Relaxed structures from a DFT study of these cases:
- Ag (Fm-3m)
- pseudomorphic Ag on monolayer MoS2

They can include metastable forms and reference structures, such as a clean host or a free molecule. Learned potentials proposed many of the starting structures, and made any amorphous part.

A clean slab (MoS2), relaxed in r2SCAN+rVV10:
3
Lattice="3.1724 0 0 1.5862 2.7474 0 0 0 25.1" pbc="T T F"
S 1.586 0.916 2
Mo 0 0 3.555
S 1.586 0.916 5.111

Whole layers (AgMoS2), relaxed in r2SCAN+rVV10:
4
Lattice="3.1724 0 0 1.5862 2.7474 0 0 0 25.1" pbc="T T F"
S 1.586 0.916 1.722
Mo 0 0 3.277
S 1.586 0.916 4.845
Ag 3.172 1.832 7.533

Whole layers (AgMoS2), relaxed in r2SCAN+rVV10:
4
Lattice="3.1724 0 0 1.5862 2.7474 0 0 0 25.1" pbc="T T F"
S 1.586 0.916 1.709
Mo 0 0 3.265
S 1.586 0.916 4.831
Ag 0 0 7.572

Whole layers (AgMoS2), relaxed in r2SCAN+rVV10:
4
Lattice="3.1724 0 0 1.5862 2.7474 0 0 0 25.1" pbc="T T F"
S 1.586 0.916 1.927
Mo 0 0 3.484
S 1.586 0.916 5.048
Ag 1.586 0.916 7.758

Whole layers (AgMoS2), relaxed in r2SCAN+rVV10:
4
Lattice="3.1724 0 0 1.5862 2.7474 0 0 0 25.1" pbc="T T F"
S 1.652 0.954 1.783
Mo 0.066 0.038 3.339
S 1.649 0.952 4.906
Ag 3.771 2.177 7.59

A clean slab (MoS2), relaxed in PBEsol:
3
Lattice="3.1408 0 0 1.5704 2.72 0 0 0 24.85" pbc="T T F"
S 1.57 0.907 1.962
Mo 0 0 3.52
S 1.57 0.907 5.078

Whole layers (AgMoS2), relaxed in PBEsol:
4
Lattice="3.1408 0 0 1.5704 2.72 0 0 0 24.85" pbc="T T F"
S 1.57 0.907 1.901
Mo 0 0 3.461
S 1.57 0.907 5.027
Ag 1.57 0.907 7.665

A clean slab (MoS2), relaxed in rev-vdW-DF2:
3
Lattice="3.1701 0 0 1.585 2.7454 0 0 0 25.0817" pbc="T T F"
S 1.585 0.915 1.985
Mo 0 0 3.553
S 1.585 0.915 5.12

Whole layers (AgMoS2), relaxed in rev-vdW-DF2:
4
Lattice="3.1701 0 0 1.585 2.7454 0 0 0 25.0817" pbc="T T F"
S 1.585 0.915 1.903
Mo 0 0 3.471
S 1.585 0.915 5.045
Ag 1.585 0.915 7.798

Whole layers (Ag2MoS2), relaxed in r2SCAN+rVV10:
5
Lattice="3.1724 0 0 1.5862 2.7474 0 0 0 25.1" pbc="T T F"
S 1.586 0.916 1.762
Mo 0 0 3.316
S 1.586 0.916 4.894
Ag 3.172 1.832 7.472
Ag 0 0 9.605

Whole layers (Ag2MoS2), relaxed in r2SCAN+rVV10:
5
Lattice="3.1724 0 0 1.5862 2.7474 0 0 0 25.1" pbc="T T F"
S 1.586 0.916 1.767
Mo 0 0 3.321
S 1.586 0.916 4.9
Ag 3.172 1.832 7.467
Ag 1.586 0.916 9.595

Whole layers (Ag2MoS2), relaxed in r2SCAN+rVV10:
5
Lattice="3.1724 0 0 1.5862 2.7474 0 0 0 25.1" pbc="T T F"
S 2.065 1.192 1.806
Mo 0.479 0.277 3.363
S 2.065 1.192 4.932
Ag 2.058 1.188 7.508
Ag 0.471 0.272 9.62

Whole layers (Ag2MoS2), relaxed in r2SCAN+rVV10:
5
Lattice="3.1724 0 0 1.5862 2.7474 0 0 0 25.1" pbc="T T F"
S 1.586 0.916 1.743
Mo 0 0 3.298
S 1.586 0.916 4.872
Ag 0 0 7.523
Ag 1.586 0.916 9.653

Whole layers (Ag2MoS2), relaxed in r2SCAN+rVV10:
5
Lattice="3.1724 0 0 1.5862 2.7474 0 0 0 25.1" pbc="T T F"
S 1.586 0.916 1.737
Mo 0 0 3.293
S 1.586 0.916 4.866
Ag 0 0 7.53
Ag 3.172 1.832 9.662

Whole layers (Ag2MoS2), relaxed in r2SCAN+rVV10:
5
Lattice="3.1724 0 0 1.5862 2.7474 0 0 0 25.1" pbc="T T F"
S 1.11 0.641 1.814
Mo 4.282 2.472 3.371
S 1.11 0.641 4.94
Ag 1.111 0.642 7.516
Ag 2.697 1.557 9.627

Whole layers (Ag2MoS2), relaxed in PBEsol:
5
Lattice="3.1408 0 0 1.5704 2.72 0 0 0 24.85" pbc="T T F"
S 1.218 1.428 1.802
Mo 2.788 0.521 3.363
S 1.218 1.428 4.933
Ag 1.218 1.429 7.453
Ag 2.788 0.522 9.56

Whole layers (Ag2MoS2), relaxed in rev-vdW-DF2:
5
Lattice="3.1701 0 0 1.585 2.7454 0 0 0 25.0817" pbc="T T F"
S 1.229 1.445 1.792
Mo 2.814 0.53 3.362
S 1.229 1.445 4.941
Ag 1.229 1.436 7.55
Ag 2.814 0.521 9.707

Whole layers (Ag3MoS2), relaxed in r2SCAN+rVV10:
6
Lattice="3.1724 0 0 1.5862 2.7474 0 0 0 25.1" pbc="T T F"
S 1.23 1.442 1.863
Mo 2.816 0.526 3.418
S 1.23 1.442 4.98
Ag 1.23 1.441 7.512
Ag 2.816 0.526 9.623
Ag 1.23 1.441 11.736

Whole layers (Ag3MoS2), relaxed in r2SCAN+rVV10:
6
Lattice="3.1724 0 0 1.5862 2.7474 0 0 0 25.1" pbc="T T F"
S 1.586 0.916 1.831
Mo 0 0 3.385
S 1.586 0.916 4.965
Ag 3.172 1.832 7.425
Ag 1.586 0.916 9.535
Ag 3.172 1.832 11.644

Whole layers (Ag3MoS2), relaxed in r2SCAN+rVV10:
6
Lattice="3.1724 0 0 1.5862 2.7474 0 0 0 25.1" pbc="T T F"
S 1.586 0.916 1.835
Mo 0 0 3.389
S 1.586 0.916 4.968
Ag 3.172 1.832 7.429
Ag 1.586 0.916 9.532
Ag 0 0 11.633

Whole layers (Ag3MoS2), relaxed in r2SCAN+rVV10:
6
Lattice="3.1724 0 0 1.5862 2.7474 0 0 0 25.1" pbc="T T F"
S 1.586 0.916 1.833
Mo 0 0 3.386
S 1.586 0.916 4.966
Ag 3.172 1.832 7.431
Ag 0 0 9.539
Ag 1.586 0.916 11.64

Whole layers (Ag3MoS2), relaxed in r2SCAN+rVV10:
6
Lattice="3.1724 0 0 1.5862 2.7474 0 0 0 25.1" pbc="T T F"
S 1.586 0.916 1.831
Mo 0 0 3.385
S 1.586 0.916 4.965
Ag 3.172 1.832 7.426
Ag 0 0 9.54
Ag 3.172 1.832 11.648

Whole layers (Ag3MoS2), relaxed in r2SCAN+rVV10:
6
Lattice="3.1724 0 0 1.5862 2.7474 0 0 0 25.1" pbc="T T F"
S 1.439 0.831 1.862
Mo 4.612 2.663 3.416
S 1.434 0.828 4.994
Ag 3.582 2.068 7.462
Ag 0.414 0.239 9.57
Ag 2.001 1.155 11.671

Whole layers (Ag3MoS2), relaxed in r2SCAN+rVV10:
6
Lattice="3.1724 0 0 1.5862 2.7474 0 0 0 25.1" pbc="T T F"
S 1.586 0.916 1.822
Mo 0 0 3.378
S 1.586 0.916 4.951
Ag 0 0 7.474
Ag 1.586 0.916 9.578
Ag 3.172 1.832 11.679

Whole layers (Ag3MoS2), relaxed in r2SCAN+rVV10:
6
Lattice="3.1724 0 0 1.5862 2.7474 0 0 0 25.1" pbc="T T F"
S 1.586 0.916 1.818
Mo 0 0 3.374
S 1.586 0.916 4.947
Ag 0 0 7.47
Ag 1.586 0.916 9.582
Ag 0 0 11.691

Whole layers (Ag3MoS2), relaxed in r2SCAN+rVV10:
6
Lattice="3.1724 0 0 1.5862 2.7474 0 0 0 25.1" pbc="T T F"
S 0.925 0.534 1.853
Mo 4.097 2.365 3.409
S 0.924 0.534 4.971
Ag 0.925 0.534 7.505
Ag 2.513 1.451 9.61
Ag 4.099 2.367 11.715

Whole layers (Ag3MoS2), relaxed in r2SCAN+rVV10:
6
Lattice="3.1724 0 0 1.5862 2.7474 0 0 0 25.1" pbc="T T F"
S 1.586 0.916 1.817
Mo 0 0 3.373
S 1.586 0.916 4.947
Ag 0 0 7.472
Ag 3.172 1.832 9.587
Ag 0 0 11.696

Whole layers (Ag3MoS2), relaxed in r2SCAN+rVV10:
6
Lattice="3.1724 0 0 1.5862 2.7474 0 0 0 25.1" pbc="T T F"
S 1.586 1.83 1.825
Mo 3.172 0.914 3.381
S 1.586 1.83 4.943
Ag 1.586 1.833 7.475
Ag 3.172 0.917 9.58
Ag 1.586 0.002 11.687

Whole layers (Ag3MoS2), relaxed in r2SCAN+rVV10:
6
Lattice="3.1724 0 0 1.5862 2.7474 0 0 0 25.1" pbc="T T F"
S 1.99 1.149 1.879
Mo 0.403 0.233 3.434
S 1.984 1.145 5.012
Ag 4.094 2.364 7.478
Ag 2.506 1.447 9.583
Ag 0.92 0.531 11.685

Whole layers (Ag3MoS2), relaxed in PBEsol:
6
Lattice="3.1408 0 0 1.5704 2.72 0 0 0 24.85" pbc="T T F"
S 1.218 1.427 1.828
Mo 2.788 0.52 3.388
S 1.218 1.427 4.955
Ag 1.218 1.427 7.438
Ag 2.788 0.521 9.545
Ag 2.788 2.334 11.645

Whole layers (Ag3MoS2), relaxed in rev-vdW-DF2:
6
Lattice="3.1701 0 0 1.585 2.7454 0 0 0 25.0817" pbc="T T F"
S 1.23 1.442 1.821
Mo 2.815 0.526 3.39
S 1.23 1.441 4.965
Ag 1.229 1.439 7.516
Ag 2.814 0.524 9.655
Ag 2.814 2.354 11.796
